Relaxed structures from a DFT study of Mn on Ga's site at the threading screw (c-type) dislocation in GaN (P63mc)

They can include metastable forms and reference structures, such as a clean host or a free molecule. Learned potentials proposed many of the starting structures, and made any amorphous part.

The defect in the dipole's cell (Ga335MnN336, charge -1, net moment 5 μB), relaxed in r2SCAN:
672
Lattice="17.5781 -19.2567 2.5678 20.6375 19.2567 -2.5087 0 0 10.3674" pbc="T T T"
N 15.38 13.3 -1.403
N 16.967 10.534 -1.343
N 23.314 10.561 -1.3
N 24.896 13.328 -1.29
N 20.14 10.551 -1.243
N 18.547 13.312 -1.195
N 21.722 13.323 -1.162
N 20.115 16.084 -0.954
N 23.292 16.093 -0.992
Ga 13.75 8.7 -0.92
Ga 26.525 8.723 -0.879
Ga 15.346 11.456 -0.807
Ga 15.344 5.95 -0.658
Ga 24.928 5.981 -0.666
Ga 16.942 8.703 -0.685
Ga 23.332 8.724 -0.662
Ga 24.927 11.474 -0.729
Ga 20.137 8.716 -0.596
Ga 18.536 11.461 -0.622
Ga 21.732 11.469 -0.597
Ga 16.932 14.214 -0.584
Ga 18.542 5.963 -0.507
Ga 21.736 5.976 -0.506
Ga 20.126 14.214 -0.465
Ga 23.321 14.221 -0.51
N 4.251 3.24 -0.252
Ga 16.953 3.213 -0.324
Ga 20.145 3.224 -0.273
Ga 23.329 3.241 -0.336
Ga 18.511 16.962 -0.253
Ga 21.7 16.966 -0.229
Ga 12.197 0.461 0.022
Ga 15.385 0.467 -0.006
Ga 18.569 0.47 0.008
Ga 21.74 0.483 0.018
Ga 24.883 0.516 -0.003
N 32.86 3.249 -0.024
N 7.495 3.229 0.058
N 9.262 0.388 0.235
Ga 2.632 2.288 0.229
Ga 23.386 -2.262 0.383
Ga 5.827 2.286 0.352
Ga 34.443 2.276 0.37
N 28.248 -3.172 0.474
Ga 13.825 -2.284 0.484
N 9.051 5.949 0.501
N 31.22 5.965 0.485
Ga 26.566 -2.233 0.61
Mn 31.204 2.165 0.604
N 29.479 3.251 0.717
N 10.619 8.703 0.693
N 29.654 8.735 0.744
Ga 24.982 -5.015 0.781
N 8.948 -3.146 0.779
N 10.738 3.213 0.808
Ga 32.867 4.998 0.837
N 7.43 -5.926 0.923
Ga 12.243 -5.025 0.911
Ga 10.634 -2.245 0.94
Ga 9.049 2.385 0.872
Ga 7.392 5.032 0.872
N 28.047 5.989 0.948
N 12.22 5.944 0.971
N 13.792 8.696 1.036
Ga 10.65 -7.774 1.145
Ga 26.568 -7.782 1.076
N 31.377 -3.163 1.124
Ga 8.985 7.779 1.148
N 26.479 8.74 1.076
N 15.392 11.439 1.146
Ga 28.153 -4.995 1.177
N 24.898 11.499 1.226
N 5.813 -3.165 1.316
Ga 29.694 5.026 1.345
N 15.371 5.92 1.299
N 24.897 5.959 1.288
N 16.964 8.686 1.269
N 23.312 8.722 1.292
N 18.554 11.462 1.331
Ga 29.74 -7.786 1.439
Ga 9.063 -4.986 1.366
N 13.799 3.137 1.439
N 26.464 3.177 1.357
Ga 10.581 5.024 1.39
N 18.55 5.932 1.448
N 21.727 5.948 1.448
N 20.138 8.706 1.357
N 21.726 11.48 1.356
N 16.979 14.221 1.369
N 23.309 14.253 1.444
Ga 7.479 -7.774 1.503
N 34.517 -3.168 1.503
Ga 29.741 -2.181 1.517
Ga 12.163 7.787 1.534
N 20.14 14.236 1.488
N 16.97 3.165 1.633
N 23.322 3.184 1.621
Ga 28.109 7.81 1.558
Ga 13.756 10.537 1.64
Ga 31.327 -5.027 1.667
N 7.162 -0.372 1.664
N 28.234 0.367 1.717
N 20.149 3.179 1.683
Ga 26.521 10.568 1.722
N 18.552 16.994 1.7
N 21.715 17.002 1.725
Ga 5.876 -5.033 1.786
N 1.021 -0.409 1.849
N 4.163 -0.391 1.805
N 32.857 -0.355 1.85
Ga 26.528 5.056 1.827
Ga 15.346 7.783 1.837
Ga 15.37 13.258 1.829
Ga 7.396 -2.254 1.89
N 36.061 -0.407 1.909
Ga 28.121 2.316 1.852
Ga 13.751 5.028 1.868
Ga 24.93 7.81 1.856
Ga 16.95 10.527 1.887
Ga 23.334 10.559 1.929
Ga 24.928 13.319 1.938
N 12.25 0.29 1.977
N 15.413 0.395 1.95
N 18.587 0.418 1.964
N 21.772 0.425 1.976
N 24.971 0.415 1.96
Ga 18.545 7.79 1.997
Ga 21.739 7.804 2.004
Ga 20.14 10.546 1.986
Ga 18.543 13.286 2.033
Ga 32.896 -2.275 2.128
N 29.529 -0.268 2.052
Ga 12.229 2.219 2.055
Ga 16.949 5.042 2.099
Ga 23.338 5.059 2.091
Ga 21.733 13.302 2.066
N 18.616 -16.023 2.247
Ga 4.247 -2.28 2.187
N 2.619 2.351 2.186
Ga 20.145 5.051 2.166
Ga 23.32 16.058 2.234
N 15.413 -16.031 2.301
N 17.017 -2.336 2.281
N 20.208 -2.326 2.264
N 23.412 -2.323 2.343
Ga 8.804 0.343 2.309
Ga 15.38 2.288 2.319
Ga 24.936 2.317 2.292
N 5.804 2.379 2.302
N 34.428 2.354 2.339
Ga 20.126 16.043 2.273
N 13.837 -2.361 2.436
Ga 18.563 2.3 2.4
Ga 21.75 2.309 2.401
N 17.002 -13.288 2.5
N 20.212 -13.284 2.509
N 18.614 -5.07 2.486
N 21.812 -5.063 2.534
N 18.608 -10.548 2.605
N 17.012 -7.811 2.631
N 20.213 -7.806 2.617
N 15.419 -5.08 2.586
N 26.647 -2.34 2.589
Ga 2.596 0.462 2.586
Ga 5.714 0.473 2.584
N 13.794 -13.277 2.653
N 23.425 -13.29 2.69
N 15.405 -10.548 2.684
N 21.815 -10.546 2.683
N 25.01 -5.05 2.736
Ga 17.006 -0.453 2.702
Ga 20.184 -0.445 2.706
Ga 23.375 -0.431 2.733
Ga 26.585 -0.422 2.748
Ga 34.465 0.454 2.667
Ga 37.646 0.454 2.659
Ga 31.344 0.607 2.672
N 31.161 2.489 2.726
Ga 17.015 -16.975 2.797
N 13.812 -7.815 2.797
N 23.414 -7.801 2.754
Ga 13.845 -0.459 2.754
N 8.964 2.27 2.828
N 7.421 5.059 2.825
N 32.844 5.096 2.802
N 25.016 -10.552 2.915
N 12.197 -10.536 2.913
N 12.232 -5.09 2.863
N 10.68 -2.421 2.9
N 26.602 -7.8 3.032
Ga 18.618 -3.201 2.98
Ga 21.806 -3.189 3.015
Ga 4.199 3.211 2.974
Ga 15.41 -14.231 3.118
Ga 18.604 -14.223 3.056
Ga 21.791 -14.221 3.145
N 10.609 -7.769 3.103
N 28.202 -5.065 3.136
Ga 15.444 -3.211 3.069
Ga 10.716 -0.535 3.108
N 9.031 7.766 3.106
Ga 17.013 -11.474 3.235
Ga 20.2 -11.467 3.238
Ga 17.028 -5.961 3.205
Ga 20.21 -5.951 3.182
Ga 25.006 -3.164 3.186
Ga 32.84 3.214 3.222
Ga 15.43 -8.721 3.343
Ga 18.613 -8.714 3.256
Ga 21.798 -8.707 3.322
Ga 23.393 -5.941 3.309
N 9.01 -4.991 3.327
Ga 7.375 3.179 3.27
N 29.618 5.057 3.304
Ga 13.826 -11.472 3.388
Ga 23.383 -11.468 3.401
N 29.786 -7.801 3.396
Ga 13.853 -5.976 3.386
Ga 12.302 -3.241 3.366
N 10.627 4.971 3.352
Ga 24.975 -8.711 3.535
N 7.433 -7.752 3.461
N 29.933 -2.482 3.461
N 12.204 7.751 3.492
N 28.063 7.805 3.516
Ga 12.237 -8.709 3.573
Ga 26.56 -5.95 3.6
N 31.418 -5.09 3.616
N 13.791 10.526 3.596
Ga 10.648 -11.477 3.686
Ga 10.655 -5.935 3.73
N 5.845 -4.98 3.745
Ga 28.197 -3.23 3.693
Ga 8.978 5.925 3.725
Ga 31.283 5.947 3.706
N 26.486 10.568 3.678
N 7.429 -2.172 3.849
N 27.952 2.258 3.808
N 13.796 4.985 3.826
N 26.46 5.046 3.784
N 15.377 7.762 3.793
N 24.895 7.804 3.81
N 16.968 10.531 3.841
N 15.383 13.295 3.781
Ga 9.063 -8.697 3.907
Ga 28.151 -8.712 3.864
Ga 29.648 3.21 3.884
Ga 10.572 8.7 3.92
N 20.141 10.549 3.94
N 23.314 10.562 3.883
N 24.896 13.329 3.894
Ga 29.751 -5.966 4.022
Ga 9.079 -3.166 3.983
N 12.241 2.177 4
Ga 10.564 3.138 4
N 23.304 5.04 4.044
N 18.554 7.778 3.95
N 21.725 7.794 3.958
Ga 29.702 8.719 3.971
N 18.551 13.307 3.987
N 21.724 13.322 4.021
Ga 7.478 -5.931 4.15
N 32.996 -2.271 4.074
N 4.255 -2.233 4.143
Ga 29.735 -0.696 4.114
N 16.966 5.011 4.053
N 20.139 5.027 4.12
N 24.87 2.284 4.244
Ga 12.153 5.932 4.198
Ga 28.108 5.975 4.176
N 20.119 16.081 4.229
N 23.293 16.092 4.191
N 15.382 2.247 4.273
Ga 13.75 8.699 4.264
Ga 26.521 8.729 4.305
Ga 31.396 -3.302 4.375
N 18.557 2.265 4.354
N 21.725 2.275 4.355
Ga 15.347 11.452 4.377
Ga 5.895 -3.177 4.541
N 2.646 0.501 4.539
N 5.849 0.535 4.516
Ga 15.344 5.95 4.526
Ga 24.924 5.985 4.517
Ga 16.942 8.702 4.499
Ga 23.331 8.726 4.522
Ga 24.925 11.476 4.455
N 31.315 0.4 4.626
N 34.502 0.487 4.621
N 37.675 0.492 4.613
Ga 26.511 3.253 4.58
Ga 20.137 8.716 4.587
Ga 18.538 11.457 4.561
Ga 21.732 11.469 4.587
Ga 16.937 14.205 4.599
Ga 34.526 -3.23 4.727
N 13.777 -0.508 4.711
N 16.977 -0.49 4.657
N 20.158 -0.482 4.66
N 23.313 -0.479 4.686
N 26.398 -0.483 4.708
Ga 13.743 3.2 4.661
Ga 18.542 5.963 4.677
Ga 21.734 5.977 4.677
Ga 20.127 14.212 4.718
Ga 23.321 14.222 4.674
N 17.003 -16.916 4.755
Ga 23.326 3.243 4.849
N 18.601 -3.226 4.935
Ga 7.505 -0.404 4.903
Ga 28.01 0.518 4.913
N 4.25 3.24 4.931
Ga 16.953 3.213 4.86
Ga 20.144 3.225 4.911
Ga 18.515 16.956 4.931
N 18.604 -14.174 5.011
N 15.394 -3.231 5.025
N 21.806 -3.222 4.972
Ga 4.255 -0.449 5.038
Ga 21.702 16.965 4.954
N 15.403 -14.177 5.075
N 21.801 -14.167 5.099
N 20.213 -5.963 5.137
N 25.017 -3.218 5.147
Ga 1.053 -0.46 5.077
Ga 32.901 -0.507 5.051
Ga 36.082 -0.471 5.134
N 10.464 -0.405 5.089
N 17.006 -11.442 5.19
N 20.209 -11.438 5.192
N 18.611 -8.703 5.21
N 17.007 -5.966 5.159
Ga 12.197 0.461 5.206
Ga 15.385 0.467 5.178
Ga 18.569 0.47 5.192
Ga 21.74 0.483 5.202
Ga 24.883 0.515 5.179
N 7.495 3.229 5.242
N 32.824 3.223 5.19
N 13.805 -11.436 5.343
N 15.406 -8.702 5.297
N 21.816 -8.704 5.276
N 13.797 -5.962 5.343
N 23.42 -5.964 5.266
N 12.168 -3.205 5.33
N 23.411 -11.45 5.355
N 9.262 0.388 5.419
Ga 2.63 2.288 5.412
Ga 15.401 -16.06 5.523
Ga 18.595 -16.051 5.475
N 12.199 -8.699 5.53
N 25.016 -8.719 5.492
Ga 17.009 -2.284 5.509
Ga 20.197 -2.278 5.491
Ga 5.826 2.286 5.536
N 10.605 -11.455 5.645
N 26.618 -5.962 5.559
Ga 23.385 -2.262 5.567
Ga 34.459 2.263 5.557
Ga 17.006 -13.305 5.728
Ga 20.191 -13.297 5.737
N 10.591 -5.933 5.689
Ga 18.612 -5.035 5.716
N 28.243 -3.182 5.651
Ga 13.826 -2.284 5.668
N 9.051 5.948 5.685
N 31.226 5.964 5.667
Ga 18.605 -10.546 5.835
N 28.198 -8.729 5.822
Ga 20.205 -7.787 5.846
Ga 15.427 -5.039 5.816
Ga 21.8 -5.028 5.762
Ga 26.566 -2.233 5.792
Ga 31.265 2.243 5.822
N 29.579 3.202 5.842
Ga 13.826 -13.301 5.875
Ga 23.375 -13.303 5.916
Ga 15.422 -10.548 5.914
Ga 21.792 -10.543 5.912
N 9.019 -8.696 5.864
Ga 17.019 -7.792 5.862
N 10.619 8.701 5.876
N 29.656 8.73 5.928
Ga 13.832 -7.793 6.027
Ga 23.391 -7.785 5.982
N 29.793 -5.957 5.979
Ga 24.982 -5.015 5.964
N 8.948 -3.145 5.962
N 10.738 3.213 5.991
Ga 32.87 5.016 6.035
Ga 24.978 -10.554 6.142
Ga 12.236 -10.547 6.14
N 7.43 -5.924 6.106
Ga 12.244 -5.024 6.095
Ga 10.634 -2.245 6.124
Ga 9.049 2.385 6.056
Ga 7.392 5.031 6.055
N 28.067 5.962 6.133
N 12.221 5.943 6.155
N 13.792 8.694 6.22
Ga 10.65 -7.772 6.329
Ga 26.567 -7.784 6.26
N 31.387 -3.175 6.305
Ga 8.985 7.778 6.331
N 26.487 8.73 6.261
N 15.393 11.435 6.33
Ga 28.15 -5.003 6.36
N 24.901 11.495 6.411
Ga 9.063 -4.985 6.549
N 5.814 -3.164 6.5
N 26.504 3.169 6.539
Ga 29.715 5.002 6.515
N 15.371 5.919 6.483
N 24.906 5.953 6.472
N 16.965 8.684 6.453
N 20.14 8.703 6.541
N 23.315 8.719 6.476
N 18.557 11.458 6.515
N 21.727 11.478 6.54
Ga 29.74 -7.789 6.622
N 13.799 3.136 6.623
Ga 10.581 5.024 6.574
N 18.552 5.931 6.632
N 21.731 5.946 6.632
N 16.984 14.212 6.553
N 23.311 14.251 6.628
Ga 7.478 -7.771 6.687
N 34.53 -3.182 6.682
Ga 29.731 -2.216 6.688
Ga 12.163 7.786 6.718
Ga 28.117 7.796 6.741
N 20.141 14.234 6.672
N 7.163 -0.372 6.848
N 16.972 3.165 6.817
N 23.334 3.182 6.806
Ga 13.756 10.536 6.824
Ga 31.329 -5.034 6.854
N 28.239 0.356 6.888
N 20.153 3.178 6.867
Ga 26.524 10.562 6.905
N 18.551 16.991 6.885
N 21.716 17.001 6.909
Ga 5.876 -5.032 6.97
N 1.025 -0.41 7.032
N 4.165 -0.391 6.988
N 32.9 -0.396 7.01
Ga 28.156 2.296 7.039
Ga 26.536 5.048 7.014
Ga 15.347 7.782 7.021
Ga 24.934 7.806 7.04
Ga 15.371 13.254 7.012
Ga 7.396 -2.254 7.074
N 36.072 -0.415 7.093
N 15.413 0.394 7.134
N 18.588 0.418 7.148
N 24.977 0.412 7.143
Ga 13.751 5.027 7.052
Ga 16.952 10.525 7.071
Ga 23.335 10.557 7.113
Ga 24.929 13.316 7.122
N 29.521 -0.304 7.212
N 12.251 0.29 7.161
N 21.774 0.425 7.16
Ga 12.229 2.219 7.239
Ga 18.546 7.789 7.181
Ga 21.741 7.802 7.189
Ga 20.142 10.544 7.171
Ga 18.546 13.282 7.217
Ga 32.911 -2.301 7.312
Ga 16.95 5.041 7.282
Ga 23.342 5.057 7.275
Ga 21.734 13.301 7.25
N 18.613 -16.022 7.43
Ga 4.247 -2.28 7.371
N 20.208 -2.326 7.447
N 2.622 2.351 7.369
Ga 20.148 5.05 7.35
Ga 23.321 16.057 7.418
N 15.403 -16.026 7.48
N 17.017 -2.337 7.464
N 23.412 -2.323 7.526
Ga 8.805 0.343 7.493
Ga 15.381 2.288 7.503
Ga 24.952 2.314 7.473
N 34.457 2.338 7.513
N 5.806 2.379 7.486
Ga 20.126 16.042 7.457
N 13.837 -2.361 7.62
Ga 18.566 2.3 7.584
Ga 21.756 2.309 7.585
N 17.002 -13.289 7.684
N 20.212 -13.285 7.692
N 18.613 -5.07 7.67
N 21.811 -5.063 7.717
N 13.792 -13.287 7.834
N 18.608 -10.548 7.789
N 17.011 -7.812 7.815
N 20.212 -7.807 7.8
N 15.419 -5.08 7.77
N 26.645 -2.342 7.772
Ga 2.598 0.461 7.77
Ga 5.715 0.473 7.768
Ga 31.375 0.506 7.831
Ga 37.651 0.452 7.843
N 31.26 2.391 7.804
N 23.424 -13.29 7.874
N 15.403 -10.551 7.868
N 21.815 -10.546 7.866
N 23.413 -7.802 7.937
N 25.008 -5.052 7.92
Ga 13.846 -0.46 7.938
Ga 17.007 -0.453 7.886
Ga 20.186 -0.444 7.889
Ga 23.377 -0.43 7.917
Ga 26.59 -0.424 7.935
Ga 34.477 0.439 7.856
Ga 17.013 -16.973 7.979
N 13.812 -7.816 7.981
N 12.232 -5.091 8.047
N 8.964 2.27 8.012
N 7.422 5.06 8.009
N 32.845 5.087 7.981
N 25.015 -10.554 8.098
N 12.198 -10.538 8.097
N 10.68 -2.422 8.084
Ga 18.604 -14.222 8.24
N 26.599 -7.806 8.216
Ga 18.618 -3.201 8.163
Ga 21.806 -3.188 8.199
Ga 4.2 3.212 8.158
Ga 15.412 -14.23 8.306
Ga 21.791 -14.221 8.329
N 10.609 -7.771 8.287
N 28.194 -5.08 8.319
Ga 15.444 -3.211 8.253
Ga 10.716 -0.536 8.292
N 9.031 7.766 8.29
Ga 17.013 -11.474 8.42
Ga 20.2 -11.467 8.422
Ga 18.613 -8.714 8.44
Ga 17.028 -5.962 8.389
Ga 20.209 -5.951 8.366
Ga 25.005 -3.165 8.369
Ga 32.879 3.196 8.413
Ga 15.429 -8.723 8.527
Ga 21.797 -8.707 8.505
Ga 23.392 -5.941 8.493
N 9.011 -4.992 8.51
Ga 7.376 3.179 8.454
N 10.627 4.971 8.536
N 29.634 5.012 8.479
Ga 13.825 -11.475 8.572
Ga 23.383 -11.469 8.585
N 7.434 -7.755 8.644
N 29.785 -7.805 8.579
Ga 13.853 -5.977 8.57
Ga 12.302 -3.242 8.55
N 29.916 -2.532 8.619
Ga 24.973 -8.713 8.719
N 12.204 7.752 8.676
N 28.069 7.79 8.697
Ga 12.238 -8.71 8.757
Ga 26.554 -5.957 8.785
N 31.418 -5.1 8.802
N 13.791 10.527 8.78
Ga 10.649 -11.477 8.872
Ga 10.655 -5.937 8.914
N 5.846 -4.981 8.928
Ga 28.184 -3.247 8.879
Ga 8.978 5.926 8.909
Ga 31.287 5.933 8.895
N 26.489 10.563 8.861
Ga 28.15 -8.714 9.048
N 7.43 -2.172 9.033
N 27.964 2.234 8.993
N 13.796 4.985 9.009
N 26.465 5.035 8.968
N 15.377 7.763 8.977
N 24.897 7.8 8.994
Ga 9.064 -8.7 9.091
Ga 29.638 3.195 9.144
N 18.554 7.779 9.134
N 21.726 7.794 9.142
Ga 10.573 8.7 9.104
Ga 29.749 -5.969 9.205
Ga 9.079 -3.167 9.167
N 12.242 2.177 9.184
Ga 10.564 3.138 9.184
N 16.967 5.012 9.237
N 23.306 5.038 9.228
Ga 29.703 8.714 9.155
Ga 7.478 -5.933 9.333
N 33.001 -2.3 9.255
N 4.256 -2.233 9.327
Ga 29.718 -0.747 9.261
N 20.14 5.027 9.303
N 24.874 2.28 9.423
Ga 12.154 5.932 9.382
Ga 28.114 5.96 9.363
N 15.383 2.247 9.457
N 18.558 2.265 9.538
N 21.727 2.275 9.538
Ga 31.389 -3.306 9.555
Ga 5.895 -3.177 9.725
N 31.289 0.274 9.728
N 2.645 0.5 9.723
N 5.849 0.534 9.7
N 16.977 -0.49 9.841
N 20.158 -0.482 9.843
N 34.488 0.478 9.81
N 37.673 0.49 9.797
Ga 13.743 3.2 9.845
Ga 26.518 3.243 9.769
N 17.011 -16.917 9.935
Ga 34.527 -3.24 9.912
N 13.777 -0.508 9.895
N 23.313 -0.479 9.869
N 26.397 -0.484 9.897
N 18.601 -3.226 10.119
Ga 7.505 -0.405 10.086
Ga 28.026 0.489 10.109
N 18.604 -14.175 10.195
N 15.394 -3.232 10.209
N 21.806 -3.222 10.156
Ga 32.883 -0.52 10.232
Ga 4.255 -0.45 10.222
N 15.404 -14.181 10.261
N 21.801 -14.167 10.283
N 17.007 -5.966 10.343
N 20.213 -5.964 10.321
N 25.017 -3.218 10.331
Ga 1.052 -0.461 10.261
Ga 36.075 -0.471 10.318
N 10.464 -0.406 10.272
N 17.006 -11.442 10.373
N 20.209 -11.438 10.375
N 18.611 -8.703 10.394
N 23.42 -5.964 10.45
N 13.804 -11.441 10.526
N 23.411 -11.449 10.539
N 15.406 -8.704 10.481
N 21.816 -8.704 10.46
N 13.797 -5.963 10.526
N 12.168 -3.206 10.514
Ga 15.414 -16.065 10.712
Ga 18.599 -16.052 10.659
N 12.198 -8.702 10.714
N 25.016 -8.718 10.676
N 26.62 -5.959 10.744
Ga 17.009 -2.284 10.693
Ga 20.197 -2.278 10.675
N 10.605 -11.467 10.829
Ga 17.006 -13.305 10.913
Ga 20.191 -13.297 10.921
N 10.591 -5.935 10.873
Ga 18.612 -5.035 10.899
Ga 21.8 -5.028 10.946
Ga 18.605 -10.546 11.019
N 9.02 -8.7 11.047
N 28.198 -8.729 11.006
Ga 17.018 -7.792 11.045
Ga 20.205 -7.787 11.03
Ga 15.426 -5.039 11
Ga 13.824 -13.305 11.066
Ga 23.375 -13.302 11.1
Ga 15.421 -10.549 11.098
Ga 21.792 -10.543 11.095
Ga 13.832 -7.794 11.211
Ga 23.391 -7.785 11.166
N 29.792 -5.955 11.163
Ga 12.235 -10.551 11.324
Ga 24.978 -10.553 11.326
